Relaxed structures: P63/mmc Ru(10-11) on C2/c Y2SiO5(11-1)

6 cells of Ru(10-11) on 1 of Y2SiO5(11-1), with [1-210] along [1-10]; the film is strained by −1.3% and −2.4% in the plane and +1.5% along its normal. The learned potential PET-MAD placed the film on the substrate, for up to three pairs of terminations. DFT then relaxed up to 6 Å on each side of the interface, with the rest of the substrate held and the rest of the film rigid, and the same atoms of each slab alone.

The interface (O80Ru72Si16Y32), relaxed in r2SCAN+rVV10:
200
Lattice="7.9476 0 0 -0.1044 9.5448 0 0 0 48" pbc="T T F"
O 3.548 8.671 6.942
O 0.922 3.661 7.114
Y 4.084 6.621 7.262
O 2.619 1.518 7.718
O 5.452 4.922 7.735
Y 1.409 8.827 7.806
O 0.156 1.09 8.041
Si 1.235 2.329 7.963
O 2.191 6.558 8.145
Y 4.394 0.55 8.519
Y 0.463 5.214 8.576
O 7.532 7.509 8.576
O 5.329 2.5 9.085
Si 5.303 4.134 9.139
O 4.872 7.447 9.091
O 1.173 2.959 9.507
Si 6.354 7.928 9.627
O 2.545 8.983 9.64
O 6.093 9.52 9.851
O 6.704 4.426 9.995
O 3.997 4.655 9.982
Y 7.222 1.972 10.402
Y 3.17 6.748 10.499
O 1.357 5.557 10.66
Si 2.288 0.057 11.124
O 6.557 7.28 11.104
Y 2.388 3.555 11.242
O 0.717 0.311 11.291
O 3.171 1.407 11.291
Y 7.481 5.396 11.91
O 2.825 8.429 12.051
O 0.404 3.325 12.175
O 6.283 1.477 12.41
O 3.729 5.921 12.573
Y 7.011 8.903 12.653
Y 4.277 1.236 13.287
O 3.505 3.375 13.257
O 5.938 4.474 13.261
O 0.182 7.056 13.368
Si 4.364 4.738 13.5
O 5.174 8.804 13.864
Y 7.342 2.803 14.055
Y 3.345 7.6 14.112
O 2.602 0.195 14.418
O 7.853 0.328 14.58
O 0.321 4.816 14.768
Si 0.208 6.441 14.875
O 4.047 5.287 15.017
O 5.449 1.877 15.134
Si 1.341 0.723 15.276
O 1.228 2.347 15.383
O 1.644 6.836 15.571
O 6.895 6.968 15.733
Y 6.048 9.109 16.04
Y 2.155 4.36 16.096
O 4.218 7.904 16.287
Si 5.132 2.426 16.651
O 1.367 0.107 16.784
O 3.558 2.689 16.89
O 5.992 3.788 16.894
Y 5.219 5.928 16.864
Y 2.381 7.805 17.498
O 5.768 1.242 17.578
O 3.214 5.686 17.741
O 1.163 3.862 18.001
Y 1.995 1.744 18.244
O 6.556 8.306 18.164
O 6.333 5.761 18.848
Y 7.105 3.621 18.878
O 0.818 6.859 18.852
O 3.01 9.441 18.959
Si 7.192 7.123 19.091
O 0.159 1.645 19.455
Y 2.222 5.189 19.646
Y 6.276 0.44 19.703
O 5.43 2.58 20.009
O 2.732 2.713 20.171
O 3.148 7.202 20.359
Si 3.036 8.826 20.466
O 6.875 7.672 20.608
O 0.329 4.262 20.726
Si 4.168 3.108 20.867
O 4.056 4.732 20.974
O 4.472 9.221 21.162
O 1.775 9.353 21.324
Y 1.032 1.949 21.631
Y 4.982 6.745 21.686
O 7.15 0.744 21.878
Si 0.012 4.811 22.242
O 4.194 2.493 22.375
O 6.386 5.075 22.481
O 0.871 6.173 22.485
Y 0.099 8.313 22.455
Y 5.313 0.645 23.09
O 0.648 3.628 23.169
O 6.041 8.072 23.332
O 3.978 6.228 23.596
O 1.527 1.068 23.73
Y 4.874 4.137 23.82
O 1.272 8.054 24.381
Y 1.974 5.905 24.453
O 3.662 9.274 24.476
O 5.99 2.281 24.552
Si 2.069 9.43 24.655
O 3.042 3.954 24.994
Y 1.226 2.737 25.236
Y 5.049 7.587 25.322
O 5.622 5.153 25.745
O 6.237 0.014 25.904
O 0.368 4.821 25.923
Si 6.097 1.623 26.035
O 1.792 0.398 26.17
O 3.051 6.461 26.279
Si 6.995 5.486 26.623
O 6.998 7.108 26.601
O 7.535 2.003 26.705
O 4.883 2.168 26.965
Y 3.954 4.302 27.122
O 2.251 2.96 27.344
O 4.034 8.461 27.438
Y -0.067 8.995 27.395
Si 3.023 7.229 27.733
Y 3.246 0.925 27.817
O 6.75 4.811 28.094
O 1.583 7.725 28.294
Y 0.378 3.163 28.378
O 3.682 5.988 28.582
O 1.123 0.903 28.887
Ru 6.527 5.362 30.412
Ru 7.784 0.615 30.482
Ru 3.814 5.385 30.512
Ru 5.201 0.62 30.56
Ru 2.505 0.651 30.562
Ru 1.184 5.339 30.618
Ru 1.137 7.9 30.739
Ru 6.412 7.925 30.825
Ru 2.506 3.197 30.915
Ru 5.155 3.191 30.883
Ru 3.794 7.984 30.859
Ru 7.794 3.149 31.024
Ru 5.124 6.435 32.518
Ru 2.49 6.471 32.536
Ru 7.784 6.475 32.518
Ru 1.213 1.671 32.615
Ru 3.856 1.673 32.554
Ru 6.484 1.657 32.605
Ru 2.44 9.014 32.85
Ru 5.092 9.001 32.837
Ru 7.747 9.011 32.818
Ru 3.832 4.243 32.909
Ru 1.188 4.27 32.892
Ru 6.452 4.273 32.868
Ru 7.811 2.795 34.644
Ru 1.141 7.564 34.636
Ru 3.793 7.577 34.624
Ru 6.447 7.581 34.624
Ru 2.516 2.791 34.654
Ru 5.169 2.795 34.662
Ru 1.212 0.581 34.969
Ru 3.862 0.578 34.959
Ru 6.513 0.584 34.976
Ru 2.487 5.362 34.975
Ru 5.141 5.368 34.959
Ru 7.784 5.362 34.967
Ru 1.183 3.897 36.7
Ru 3.833 3.897 36.7
Ru 6.482 3.897 36.7
Ru 2.456 8.669 36.7
Ru 5.105 8.669 36.7
Ru 7.754 8.669 36.7
Ru 2.528 1.685 37.032
Ru 5.177 1.685 37.032
Ru 7.826 1.685 37.032
Ru 1.151 6.458 37.032
Ru 3.8 6.458 37.032
Ru 6.449 6.458 37.032
Ru 1.224 0.219 38.803
Ru 3.873 0.219 38.803
Ru 6.523 0.219 38.803
Ru 2.497 4.991 38.803
Ru 5.146 4.991 38.803
Ru 7.795 4.991 38.803
Ru 1.192 2.788 39.105
Ru 3.841 2.788 39.105
Ru 6.491 2.788 39.105
Ru 2.465 7.56 39.105
Ru 5.114 7.56 39.105
Ru 7.763 7.56 39.105
Ru 2.541 1.284 40.82
Ru 5.19 1.284 40.82
Ru 7.839 1.284 40.82
Ru 1.164 6.056 40.82
Ru 3.813 6.056 40.82
Ru 6.462 6.056 40.82
Ru 2.504 3.853 41.093
Ru 5.153 3.853 41.093
Ru 7.803 3.853 41.093
Ru 1.127 8.626 41.093
Ru 3.776 8.626 41.093
Ru 6.426 8.626 41.093

The strained slab of P63/mmc Ru(10-11) alone (Ru72), relaxed in r2SCAN+rVV10:
72
Lattice="7.9476 0 0 -0.1044 9.5448 0 0 0 24" pbc="T T F"
Ru 2.565 0.504 6.741
Ru 5.214 0.504 6.741
Ru 7.863 0.504 6.741
Ru 1.188 5.276 6.741
Ru 3.837 5.276 6.741
Ru 6.487 5.276 6.741
Ru 2.52 3.083 7.034
Ru 5.169 3.083 7.034
Ru 7.818 3.083 7.034
Ru 1.143 7.856 7.034
Ru 3.792 7.855 7.034
Ru 6.442 7.855 7.034
Ru 1.223 1.597 8.729
Ru 3.873 1.597 8.729
Ru 6.522 1.597 8.729
Ru 2.496 6.37 8.729
Ru 5.145 6.37 8.729
Ru 7.794 6.37 8.729
Ru 1.19 4.168 9.018
Ru 3.839 4.168 9.018
Ru 6.488 4.168 9.018
Ru 2.462 8.94 9.018
Ru 5.111 8.94 9.018
Ru 7.76 8.94 9.018
Ru 2.535 2.721 10.806
Ru 5.184 2.721 10.806
Ru 7.833 2.721 10.806
Ru 1.158 7.494 10.806
Ru 3.807 7.494 10.806
Ru 6.456 7.494 10.806
Ru 1.229 0.51 11.137
Ru 3.878 0.51 11.137
Ru 6.528 0.51 11.137
Ru 2.502 5.282 11.137
Ru 5.151 5.282 11.137
Ru 7.8 5.282 11.137
Ru 1.199 3.818 12.864
Ru 3.848 3.818 12.864
Ru 6.497 3.818 12.864
Ru 2.471 8.591 12.864
Ru 5.12 8.591 12.864
Ru 7.769 8.591 12.864
Ru 2.543 1.607 13.196
Ru 5.192 1.607 13.196
Ru 7.841 1.607 13.196
Ru 1.166 6.379 13.196
Ru 3.815 6.379 13.196
Ru 6.465 6.379 13.196
Ru 1.24 0.14 14.967
Ru 3.889 0.14 14.967
Ru 6.538 0.14 14.967
Ru 2.512 4.913 14.967
Ru 5.161 4.913 14.967
Ru 7.81 4.913 14.967
Ru 1.207 2.71 15.269
Ru 3.857 2.71 15.269
Ru 6.506 2.71 15.269
Ru 2.48 7.482 15.269
Ru 5.129 7.482 15.269
Ru 7.778 7.482 15.269
Ru 2.556 1.205 16.984
Ru 5.205 1.205 16.984
Ru 7.854 1.205 16.984
Ru 1.179 5.978 16.984
Ru 3.828 5.978 16.984
Ru 6.477 5.978 16.984
Ru 2.519 3.775 17.257
Ru 5.169 3.775 17.257
Ru 7.818 3.775 17.257
Ru 1.143 8.547 17.257
Ru 3.792 8.547 17.257
Ru 6.441 8.547 17.257
